Relaxed structures: P21/m PbTi3O7(001) on F-43m BeS(111)A

3 cells of PbTi3O7(001) on 8 of BeS(111)A, with [100] along [10-1]; the film is strained by +4.5% and +4.3% in the plane and −3.4% along its normal. The learned potential PET-MAD placed the film on the substrate, for up to three pairs of terminations. DFT then relaxed up to 6 Å on each side of the interface, with the rest of the substrate held and the rest of the film rigid, and the same atoms of each slab alone.

The interface (64 Be, 84 O, 12 Pb, 64 S and 36 Ti atoms), relaxed in r2SCAN+rVV10:
260
Lattice="6.8798 0 0 0 11.9161 0 0 0 56" pbc="T T F"
Be 1.72 2.975 6.984
Be 5.16 8.934 6.984
S 5.16 0.992 7.423
S 0.045 3.944 7.444
S 3.393 3.945 7.445
S 1.72 6.95 7.423
S 3.485 9.902 7.444
S 6.833 9.902 7.445
S 1.72 1.044 7.452
S 5.16 7.002 7.452
Be 5.157 4.962 8.133
Be 1.717 10.921 8.133
Be 3.545 1.925 8.249
Be 6.775 1.925 8.25
Be 1.718 5.085 8.248
Be 0.105 7.883 8.249
Be 3.335 7.883 8.25
Be 5.158 11.043 8.248
S 5.161 4.962 10.243
S 1.721 10.92 10.243
S 0 1.985 10.33
S 3.441 1.986 10.33
S 1.721 4.966 10.329
S 0.001 7.944 10.33
S 3.439 7.943 10.33
S 5.161 10.924 10.329
Be 3.444 0.003 11.004
Be 6.877 0.002 11.004
Be 1.72 2.979 11.011
Be 5.16 2.973 11.005
Be 0.004 5.961 11.004
Be 3.437 5.96 11.004
Be 1.72 8.931 11.005
Be 5.16 8.937 11.011
S 0 0 13.1
S 3.44 0 13.1
S 1.72 2.979 13.1
S 5.16 2.979 13.1
S 0 5.958 13.1
S 3.44 5.958 13.1
S 1.72 8.937 13.1
S 5.16 8.937 13.1
Be 1.72 0.993 13.802
Be 5.16 0.993 13.802
Be 0 3.972 13.802
Be 3.44 3.972 13.802
Be 1.72 6.951 13.802
Be 5.16 6.951 13.802
Be 0 9.93 13.802
Be 3.44 9.93 13.802
S 1.72 0.993 15.909
S 5.16 0.993 15.909
S 0 3.972 15.909
S 3.44 3.972 15.909
S 1.72 6.951 15.909
S 5.16 6.951 15.909
S 0 9.93 15.909
S 3.44 9.93 15.909
Be 0 1.986 16.611
Be 3.44 1.986 16.611
Be 1.72 4.965 16.611
Be 5.16 4.965 16.611
Be 0 7.944 16.611
Be 3.44 7.944 16.611
Be 1.72 10.923 16.611
Be 5.16 10.923 16.611
S 0 1.986 18.717
S 3.44 1.986 18.717
S 1.72 4.965 18.717
S 5.16 4.965 18.717
S 0 7.944 18.717
S 3.44 7.944 18.717
S 1.72 10.923 18.717
S 5.16 10.923 18.717
Be 0 0 19.419
Be 3.44 0 19.419
Be 1.72 2.979 19.419
Be 5.16 2.979 19.419
Be 0 5.958 19.419
Be 3.44 5.958 19.419
Be 1.72 8.937 19.419
Be 5.16 8.937 19.419
S 0 0 21.526
S 3.44 0 21.526
S 1.72 2.979 21.526
S 5.16 2.979 21.526
S 0 5.958 21.526
S 3.44 5.958 21.526
S 1.72 8.937 21.526
S 5.16 8.937 21.526
Be 1.72 0.993 22.228
Be 5.16 0.993 22.228
Be 0 3.972 22.228
Be 3.44 3.972 22.228
Be 1.72 6.951 22.228
Be 5.16 6.951 22.228
Be 0 9.93 22.228
Be 3.44 9.93 22.228
S 3.447 3.946 24.316
S 6.87 3.954 24.325
S 1.714 6.94 24.287
S 5.165 6.981 24.28
S 3.453 9.957 24.342
S 1.703 1.013 24.375
S 5.159 0.951 24.39
S 0.026 9.963 24.361
Be 1.736 4.954 24.949
Be 5.142 5.002 24.924
Be 3.432 7.957 24.937
Be 0.007 7.978 24.95
Be 3.458 1.945 25.078
Be 1.756 10.972 25.134
Be 6.828 1.961 25.152
Be 5.181 10.878 25.234
S 5.184 5.066 26.992
S 3.387 7.934 26.995
S 1.734 4.899 27.079
S 0.048 7.946 27.081
S 3.448 1.972 27.21
Be 1.631 2.904 27.249
Be 0.057 5.941 27.221
Be 1.772 9.05 27.175
S 6.775 1.978 27.304
S 5.276 10.789 27.336
S 1.775 11.009 27.272
Be 5.126 3.171 27.88
Be 5.074 8.797 27.877
Be 3.635 11.736 28.081
Pb 3.533 5.986 28.953
O 4.838 3.682 29.329
O 5.015 8.031 29.264
O 3.728 11.828 29.683
Pb 1.652 1.685 30.198
Pb 1.642 9.918 30.273
Ti 5.176 11.8 30.84
Ti 5.558 3.819 30.938
O 0.304 11.76 30.929
Ti 5.572 7.869 30.952
O 5.208 1.816 31.136
O 0.458 3.646 31.078
O 5.241 5.86 31.088
O 5.166 9.852 31.133
O 0.457 8.015 31.161
O 2.556 1.841 32.373
O 2.538 9.89 32.417
O 2.599 5.827 32.496
O 4.544 3.845 32.594
O 4.506 7.85 32.593
O 4.502 11.804 32.579
Ti 4.346 5.844 32.848
Ti 4.336 1.884 32.855
Ti 4.321 9.798 32.864
Pb 1.317 3.883 33.229
Pb 1.31 7.667 33.309
Pb 1.09 11.757 33.357
O 6.322 1.819 33.589
O 6.377 5.874 33.579
O 6.316 9.885 33.589
O 4.117 1.882 34.786
O 4.153 5.85 34.797
O 4.12 9.812 34.794
Ti 6.13 1.817 35.366
Ti 6.13 5.788 35.366
Ti 6.13 9.761 35.366
O 1.271 1.866 35.557
O 1.271 5.838 35.557
O 1.271 9.81 35.557
O 6.058 3.88 35.718
O 6.058 7.852 35.718
O 6.058 11.824 35.718
Ti 2.906 1.946 36.248
Ti 2.906 5.918 36.248
Ti 2.906 9.89 36.248
O 3.149 3.875 36.649
O 3.149 7.847 36.649
O 3.149 11.819 36.649
O 5.208 1.891 37.21
O 5.208 5.863 37.21
O 5.208 9.835 37.21
Ti 5.45 3.815 37.606
Ti 5.45 7.788 37.606
Ti 5.45 11.76 37.606
O 2.299 1.883 38.138
O 2.299 5.855 38.138
O 2.299 9.827 38.138
O 0.209 3.892 38.294
O 0.209 7.864 38.294
O 0.209 11.836 38.294
Ti 2.22 3.957 38.487
Ti 2.22 7.929 38.487
Ti 2.22 11.901 38.487
O 4.218 3.876 39.08
O 4.218 7.848 39.08
O 4.218 11.82 39.08
O 1.975 3.889 40.275
O 1.975 7.861 40.275
O 1.975 11.833 40.275
Pb 0.205 1.864 40.501
Pb 0.205 5.837 40.501
Pb 0.205 9.809 40.501
Ti 3.909 3.805 41.027
Ti 3.909 7.777 41.027
Ti 3.909 11.749 41.027
O 3.682 1.909 41.281
O 3.682 5.881 41.281
O 3.682 9.853 41.281
O 5.719 3.916 41.442
O 5.719 7.888 41.442
O 5.719 11.86 41.442
O 1.049 1.837 42.669
O 1.049 5.809 42.669
O 1.049 9.781 42.669
O 3.083 3.85 42.827
O 3.083 7.822 42.827
O 3.083 11.794 42.827
Ti 2.862 1.967 43.076
Ti 2.862 5.939 43.076
Ti 2.862 9.911 43.076
Pb 6.568 3.932 43.611
Pb 6.568 7.904 43.611
Pb 6.568 11.876 43.611
O 4.789 1.863 43.835
O 4.789 5.835 43.835
O 4.789 9.807 43.835
O 2.627 1.909 45.081
O 2.627 5.881 45.081
O 2.627 9.853 45.081
Ti 4.561 1.835 45.664
O 6.551 1.902 45.65
Ti 4.561 5.807 45.664
O 6.551 5.874 45.65
Ti 4.561 9.779 45.664
O 6.551 9.846 45.65
O 4.583 3.897 46.059
O 4.583 7.869 46.059
O 4.583 11.841 46.059
Ti 1.254 1.911 46.348
Ti 1.254 5.883 46.348
Ti 1.254 9.855 46.348
O 1.377 3.894 46.651
O 1.377 7.866 46.651
O 1.377 11.838 46.651
O 4.334 1.909 47.629
O 4.334 5.881 47.629
O 4.334 9.853 47.629
Ti 4.493 3.879 48.046
Ti 4.493 7.851 48.046
Ti 4.493 11.823 48.046
O 1.121 1.907 48.235
O 1.121 5.879 48.235
O 1.121 9.851 48.235
Ti 1.149 3.897 48.479
Ti 1.149 7.869 48.479
Ti 1.149 11.841 48.479
O 6.124 3.887 48.82
O 6.124 7.859 48.82
O 6.124 11.831 48.82
O 2.895 3.888 49.041
O 2.895 7.86 49.041
O 2.895 11.832 49.041

The strained slab of P21/m PbTi3O7(001) alone (84 O, 12 Pb and 36 Ti atoms), relaxed in r2SCAN+rVV10:
132
Lattice="6.8798 0 0 0 11.9161 0 0 0 33.6" pbc="T T F"
O 4.03 3.862 7.091
O 4.029 7.833 7.093
O 4.03 11.806 7.092
Pb 2.769 1.874 7.396
Pb 2.768 5.846 7.396
Pb 2.768 9.818 7.396
O 0.28 3.861 8.385
Ti 5.371 3.864 8.378
O 0.28 7.833 8.385
Ti 5.371 7.835 8.379
O 0.28 11.804 8.385
Ti 5.371 11.807 8.378
O 5.067 1.876 8.54
O 5.068 5.848 8.54
O 5.069 9.82 8.541
O 2.618 1.87 9.767
O 2.618 5.844 9.767
O 2.619 9.815 9.767
O 4.602 3.86 10.125
O 4.604 7.831 10.126
O 4.603 11.803 10.125
Ti 4.364 1.888 10.373
Ti 4.365 5.859 10.373
Ti 4.365 9.832 10.373
Pb 1.141 3.854 10.505
Pb 1.142 7.826 10.506
Pb 1.141 11.799 10.506
O 6.342 1.867 11.036
O 6.342 5.837 11.036
O 6.342 9.811 11.037
O 4.14 1.879 12.26
O 4.14 5.852 12.26
O 4.14 9.823 12.26
Ti 6.143 1.817 12.836
Ti 6.143 5.789 12.836
Ti 6.143 9.761 12.836
O 1.284 1.867 13.027
O 1.284 5.839 13.027
O 1.284 9.811 13.027
O 6.071 3.881 13.187
O 6.071 7.853 13.187
O 6.071 11.825 13.187
Ti 2.92 1.947 13.718
Ti 2.92 5.919 13.718
Ti 2.92 9.891 13.718
O 3.162 3.876 14.118
O 3.162 7.848 14.118
O 3.162 11.82 14.118
O 5.221 1.892 14.68
O 5.221 5.864 14.68
O 5.221 9.836 14.68
Ti 5.463 3.816 15.075
Ti 5.463 7.788 15.075
Ti 5.463 11.76 15.075
O 2.312 1.883 15.608
O 2.312 5.856 15.608
O 2.312 9.828 15.608
O 0.222 3.893 15.764
O 0.222 7.865 15.764
O 0.222 11.837 15.764
Ti 2.233 3.958 15.957
Ti 2.233 7.93 15.957
Ti 2.233 11.902 15.957
O 4.231 3.877 16.549
O 4.231 7.849 16.549
O 4.231 11.821 16.549
O 1.988 3.889 17.745
O 1.988 7.862 17.745
O 1.988 11.834 17.745
Pb 0.218 1.865 17.97
Pb 0.218 5.837 17.97
Pb 0.218 9.809 17.97
Ti 3.923 3.806 18.497
Ti 3.923 7.778 18.497
Ti 3.923 11.75 18.497
O 3.695 1.91 18.751
O 3.695 5.882 18.751
O 3.695 9.854 18.751
O 5.732 3.917 18.911
O 5.732 7.889 18.911
O 5.732 11.861 18.911
O 1.062 1.838 20.139
O 1.062 5.81 20.139
O 1.062 9.782 20.139
O 3.096 3.851 20.296
O 3.096 7.823 20.296
O 3.096 11.795 20.296
Ti 2.875 1.968 20.546
Ti 2.875 5.94 20.546
Ti 2.875 9.912 20.546
Pb 6.581 3.933 21.081
Pb 6.581 7.905 21.081
Pb 6.581 11.877 21.081
O 4.802 1.864 21.305
O 4.802 5.836 21.305
O 4.802 9.808 21.305
O 2.64 1.91 22.55
O 2.64 5.882 22.55
O 2.64 9.854 22.55
Ti 4.574 1.836 23.134
O 6.564 1.903 23.12
Ti 4.574 5.808 23.134
O 6.564 5.875 23.12
Ti 4.574 9.78 23.134
O 6.564 9.847 23.12
O 4.596 3.898 23.529
O 4.596 7.87 23.529
O 4.596 11.842 23.529
Ti 1.267 1.911 23.818
Ti 1.267 5.883 23.818
Ti 1.267 9.855 23.818
O 1.39 3.895 24.121
O 1.39 7.867 24.121
O 1.39 11.839 24.121
O 4.347 1.91 25.099
O 4.347 5.882 25.099
O 4.347 9.854 25.099
Ti 4.506 3.88 25.515
Ti 4.506 7.852 25.515
Ti 4.506 11.824 25.515
O 1.134 1.908 25.704
O 1.134 5.88 25.704
O 1.134 9.852 25.704
Ti 1.162 3.898 25.948
Ti 1.162 7.87 25.948
Ti 1.162 11.842 25.948
O 6.137 3.887 26.29
O 6.137 7.86 26.29
O 6.137 11.832 26.29
O 2.908 3.889 26.51
O 2.908 7.861 26.51
O 2.908 11.833 26.51

The interface (64 Be, 84 O, 12 Pb, 64 S and 36 Ti atoms), relaxed in r2SCAN+rVV10:
260
Lattice="6.8798 0 0 0 11.9161 0 0 0 56" pbc="T T F"
Be 1.72 2.975 7.117
Be 5.16 8.934 7.117
S 1.72 1.044 7.584
S 5.16 0.992 7.556
S 0.045 3.944 7.577
S 3.393 3.945 7.578
S 1.72 6.95 7.556
S 5.16 7.002 7.584
S 3.485 9.902 7.577
S 6.833 9.902 7.578
Be 5.157 4.962 8.267
Be 1.717 10.921 8.267
Be 3.545 1.925 8.383
Be 6.775 1.925 8.383
Be 1.718 5.085 8.381
Be 0.105 7.883 8.383
Be 3.335 7.883 8.383
Be 5.158 11.043 8.381
S 5.161 4.962 10.376
S 1.721 10.92 10.376
S 0 1.985 10.463
S 3.441 1.986 10.463
S 1.721 4.966 10.462
S 0.001 7.944 10.463
S 3.439 7.943 10.463
S 5.161 10.924 10.462
Be 3.444 0.003 11.137
Be 6.877 0.002 11.137
Be 1.72 2.979 11.144
Be 5.16 2.973 11.138
Be 0.004 5.961 11.137
Be 3.437 5.96 11.137
Be 1.72 8.931 11.138
Be 5.16 8.937 11.144
S 0 0 13.233
S 3.44 0 13.233
S 1.72 2.979 13.233
S 5.16 2.979 13.233
S 0 5.958 13.233
S 3.44 5.958 13.233
S 1.72 8.937 13.233
S 5.16 8.937 13.233
Be 1.72 0.993 13.935
Be 5.16 0.993 13.935
Be 0 3.972 13.935
Be 3.44 3.972 13.935
Be 1.72 6.951 13.935
Be 5.16 6.951 13.935
Be 0 9.93 13.935
Be 3.44 9.93 13.935
S 1.72 0.993 16.042
S 5.16 0.993 16.042
S 0 3.972 16.042
S 3.44 3.972 16.042
S 1.72 6.951 16.042
S 5.16 6.951 16.042
S 0 9.93 16.042
S 3.44 9.93 16.042
Be 0 1.986 16.744
Be 3.44 1.986 16.744
Be 1.72 4.965 16.744
Be 5.16 4.965 16.744
Be 0 7.944 16.744
Be 3.44 7.944 16.744
Be 1.72 10.923 16.744
Be 5.16 10.923 16.744
S 0 1.986 18.85
S 3.44 1.986 18.85
S 1.72 4.965 18.85
S 5.16 4.965 18.85
S 0 7.944 18.85
S 3.44 7.944 18.85
S 1.72 10.923 18.85
S 5.16 10.923 18.85
Be 0 0 19.552
Be 3.44 0 19.552
Be 1.72 2.979 19.552
Be 5.16 2.979 19.552
Be 0 5.958 19.552
Be 3.44 5.958 19.552
Be 1.72 8.937 19.552
Be 5.16 8.937 19.552
S 0 0 21.659
S 3.44 0 21.659
S 1.72 2.979 21.659
S 5.16 2.979 21.659
S 0 5.958 21.659
S 3.44 5.958 21.659
S 1.72 8.937 21.659
S 5.16 8.937 21.659
Be 1.72 0.993 22.361
Be 5.16 0.993 22.361
Be 0 3.972 22.361
Be 3.44 3.972 22.361
Be 1.72 6.951 22.361
Be 5.16 6.951 22.361
Be 0 9.93 22.361
Be 3.44 9.93 22.361
S 0.002 3.946 24.447
S 3.438 3.956 24.438
S 1.7 6.943 24.424
S 5.147 6.973 24.419
S 1.691 0.984 24.544
S 5.162 0.992 24.521
S 0.051 9.937 24.47
S 3.446 9.974 24.476
Be 6.87 7.952 25.047
Be 1.724 4.946 25.143
Be 5.162 4.969 25.093
Be 3.406 7.976 25.1
Be 3.416 1.992 25.194
Be 5.218 10.899 25.167
Be 6.859 2.001 25.273
Be 1.738 10.926 25.323
S 5.093 5.086 27.117
S 3.341 7.864 27.103
S 1.775 4.998 27.197
S 3.387 1.996 27.315
S 6.856 7.908 27.274
S 5.324 10.743 27.256
Be 0.009 5.834 27.354
S 6.79 2.034 27.524
S 1.793 10.886 27.538
Be 4.96 3.216 27.884
Be 4.936 8.734 27.897
Be 1.703 3.119 27.988
Be 1.815 8.803 28.005
Be 3.809 11.912 27.986
Ti 6.751 11.787 29.228
O 4.542 0.106 29.428
O 4.873 8.191 29.446
O 4.813 3.729 29.456
O 1.698 3.59 29.62
O 1.742 8.224 29.597
Ti 6.698 7.877 29.893
O 1.542 0.146 30.04
Ti 6.639 3.679 29.991
O 6.713 5.988 30.106
O 6.627 10.056 30.101
O 6.508 1.861 30.299
Ti 3.285 3.839 30.536
Ti 3.327 7.923 30.501
Ti 3.212 11.883 30.651
O 3.45 6.003 30.807
O 3.463 9.957 30.938
O 3.48 2.007 30.975
O 6.395 3.97 31.735
O 6.392 7.932 31.692
Ti 6.498 5.959 32.038
Ti 6.489 10.048 32.03
O 6.21 11.865 32.066
Ti 6.452 1.745 32.168
O 3.145 4.024 32.433
O 3.176 7.921 32.423
O 3.205 0.008 32.596
O 1.199 9.918 32.739
O 1.198 1.974 32.814
O 1.183 5.974 32.767
Ti 3.206 5.956 32.849
Ti 3.161 1.949 32.897
Ti 3.226 9.899 32.881
O 5.122 5.948 33.367
O 5.116 9.798 33.412
O 5.095 2.068 33.453
O 2.925 1.996 34.671
O 2.925 5.968 34.671
O 2.925 9.94 34.671
Pb 1.155 3.944 34.896
Pb 1.155 7.916 34.896
Pb 1.155 11.888 34.896
Ti 4.86 1.912 35.423
Ti 4.86 5.884 35.423
Ti 4.86 9.856 35.423
O 4.632 0.016 35.677
O 4.632 3.988 35.677
O 4.632 7.96 35.677
O 6.669 2.024 35.837
O 6.669 5.996 35.837
O 6.669 9.968 35.837
O 1.999 3.917 37.065
O 1.999 7.889 37.065
O 1.999 11.861 37.065
O 4.034 1.957 37.222
O 4.034 5.929 37.222
O 4.034 9.901 37.222
Ti 3.812 0.074 37.472
Ti 3.812 4.046 37.472
Ti 3.812 8.018 37.472
Pb 0.639 2.039 38.007
Pb 0.639 6.011 38.007
Pb 0.639 9.983 38.007
O 5.739 3.943 38.231
O 5.739 7.915 38.231
O 5.739 11.887 38.231
O 3.502 3.97 39.428
O 3.502 7.942 39.428
O 3.502 11.914 39.428
Ti 5.487 3.896 40.017
Ti 5.487 7.868 40.017
Ti 5.487 11.84 40.017
O 0.628 3.945 40.208
O 0.628 7.917 40.208
O 0.628 11.889 40.208
O 5.415 1.987 40.368
O 5.415 5.959 40.368
O 5.415 9.931 40.368
Ti 2.264 0.053 40.899
Ti 2.264 4.025 40.899
Ti 2.264 7.997 40.899
O 2.506 1.982 41.3
O 2.506 5.954 41.3
O 2.506 9.926 41.3
O 4.565 3.97 41.861
O 4.565 7.942 41.861
O 4.565 11.914 41.861
Ti 4.807 1.923 42.256
Ti 4.807 5.895 42.256
Ti 4.807 9.867 42.256
O 1.656 3.962 42.789
O 1.656 7.934 42.789
O 1.656 11.906 42.789
O 6.446 1.999 42.945
O 6.446 5.971 42.945
O 6.446 9.943 42.945
Ti 1.577 2.064 43.138
Ti 1.577 6.036 43.138
Ti 1.577 10.008 43.138
O 3.59 1.994 43.715
O 3.59 5.966 43.715
O 3.59 9.938 43.715
O 1.385 2.019 44.934
O 1.385 5.991 44.934
O 1.385 9.963 44.934
Pb 6.574 3.935 45.479
Pb 6.574 7.907 45.479
Pb 6.574 11.879 45.479
Ti 3.36 1.967 45.6
Ti 3.36 5.939 45.6
Ti 3.36 9.911 45.6
O 3.128 0.014 45.849
O 3.128 3.986 45.849
O 3.128 7.958 45.849
O 5.109 2.007 46.213
O 5.109 5.979 46.213
O 5.109 9.951 46.213
O 2.631 1.991 47.422
O 2.631 5.963 47.422
O 2.631 9.935 47.422
Ti 2.349 0.008 47.602
O 0.559 3.967 47.598
Ti 2.349 3.98 47.602
O 0.559 7.939 47.598
Ti 2.349 7.952 47.602
O 0.559 11.911 47.598
Pb 4.953 1.993 48.578
Pb 4.953 5.965 48.578
Pb 4.953 9.937 48.578
O 3.682 0.002 48.887
O 3.682 3.974 48.887
O 3.682 7.946 48.887

The strained slab of P21/m PbTi3O7(001) alone (84 O, 12 Pb and 36 Ti atoms), relaxed in r2SCAN+rVV10:
132
Lattice="6.8798 0 0 0 11.9161 0 0 0 33.6" pbc="T T F"
O 4.833 0.016 7.093
O 4.833 3.989 7.093
O 4.833 7.961 7.093
O 1.616 0.015 7.325
O 1.616 3.987 7.325
O 1.616 7.959 7.325
Ti 6.577 0.014 7.643
Ti 6.577 3.986 7.643
Ti 6.577 7.958 7.643
O 6.609 2.001 7.887
O 6.609 5.973 7.887
O 6.609 9.944 7.887
Ti 3.239 0.008 8.092
Ti 3.239 3.98 8.092
Ti 3.238 7.952 8.092
O 3.413 2.007 8.51
O 3.413 5.979 8.511
O 3.413 9.951 8.511
O 6.357 0.013 9.469
O 6.358 3.985 9.469
O 6.358 7.958 9.469
Ti 6.486 2.001 9.773
Ti 6.486 5.973 9.773
Ti 6.486 9.945 9.773
O 3.159 0.025 10.069
O 3.158 3.997 10.069
O 3.158 7.969 10.069
Ti 3.187 1.948 10.465
O 1.189 2.005 10.469
Ti 3.187 5.92 10.465
O 1.189 5.977 10.469
O 1.189 9.949 10.469
Ti 3.187 9.892 10.465
O 5.109 1.982 11.045
O 5.109 5.954 11.045
O 5.109 9.926 11.045
O 2.94 2 12.296
O 2.94 5.972 12.296
O 2.94 9.944 12.296
Pb 1.17 3.947 12.522
Pb 1.17 7.92 12.522
Pb 1.17 11.892 12.522
Ti 4.875 1.916 13.048
Ti 4.875 5.888 13.048
Ti 4.875 9.86 13.048
O 4.647 0.02 13.302
O 4.647 3.992 13.302
O 4.647 7.964 13.302
O 6.684 2.027 13.463
O 6.684 5.999 13.463
O 6.684 9.971 13.463
O 2.015 3.92 14.69
O 2.015 7.892 14.69
O 2.015 11.864 14.69
O 4.049 1.961 14.848
O 4.049 5.933 14.848
O 4.049 9.905 14.848
Ti 3.827 0.078 15.097
Ti 3.827 4.05 15.097
Ti 3.827 8.022 15.097
Pb 0.654 2.043 15.633
Pb 0.654 6.015 15.633
Pb 0.654 9.987 15.633
O 5.755 3.946 15.856
O 5.755 7.918 15.856
O 5.755 11.89 15.856
O 3.517 0.002 17.053
O 3.517 3.974 17.053
O 3.517 7.946 17.053
Ti 5.502 3.9 17.642
Ti 5.502 7.872 17.642
Ti 5.502 11.844 17.642
O 0.644 3.949 17.833
O 0.644 7.921 17.833
O 0.644 11.893 17.833
O 5.43 1.991 17.994
O 5.43 5.963 17.994
O 5.43 9.935 17.994
Ti 2.279 0.057 18.524
Ti 2.279 4.029 18.524
Ti 2.279 8.001 18.524
O 2.522 1.986 18.925
O 2.522 5.958 18.925
O 2.522 9.93 18.925
O 4.581 0.002 19.487
O 4.581 3.974 19.487
O 4.581 7.946 19.487
Ti 4.822 1.926 19.882
Ti 4.822 5.898 19.882
Ti 4.822 9.87 19.882
O 1.671 3.966 20.415
O 1.671 7.938 20.415
O 1.671 11.91 20.415
O 6.461 2.003 20.57
O 6.461 5.975 20.57
O 6.461 9.947 20.57
Ti 1.592 2.068 20.764
Ti 1.592 6.04 20.764
Ti 1.592 10.012 20.764
O 3.606 1.998 21.34
O 3.606 5.97 21.34
O 3.606 9.942 21.34
O 1.4 2.022 22.559
O 1.4 5.994 22.559
O 1.4 9.966 22.559
Pb 6.589 3.939 23.105
Pb 6.589 7.911 23.105
Pb 6.589 11.883 23.105
Ti 3.375 1.971 23.225
Ti 3.375 5.943 23.225
Ti 3.375 9.915 23.225
O 3.143 0.018 23.475
O 3.143 3.99 23.475
O 3.143 7.962 23.475
O 5.124 2.011 23.839
O 5.124 5.983 23.839
O 5.124 9.955 23.839
O 2.647 1.995 25.047
O 2.647 5.966 25.047
O 2.647 9.938 25.047
Ti 2.365 0.012 25.227
O 0.575 3.97 25.223
Ti 2.365 3.984 25.227
O 0.575 7.942 25.223
Ti 2.365 7.956 25.227
O 0.575 11.914 25.223
Pb 4.969 1.997 26.204
Pb 4.969 5.969 26.204
Pb 4.969 9.941 26.204
O 3.697 0.006 26.512
O 3.697 3.978 26.512
O 3.697 7.95 26.512
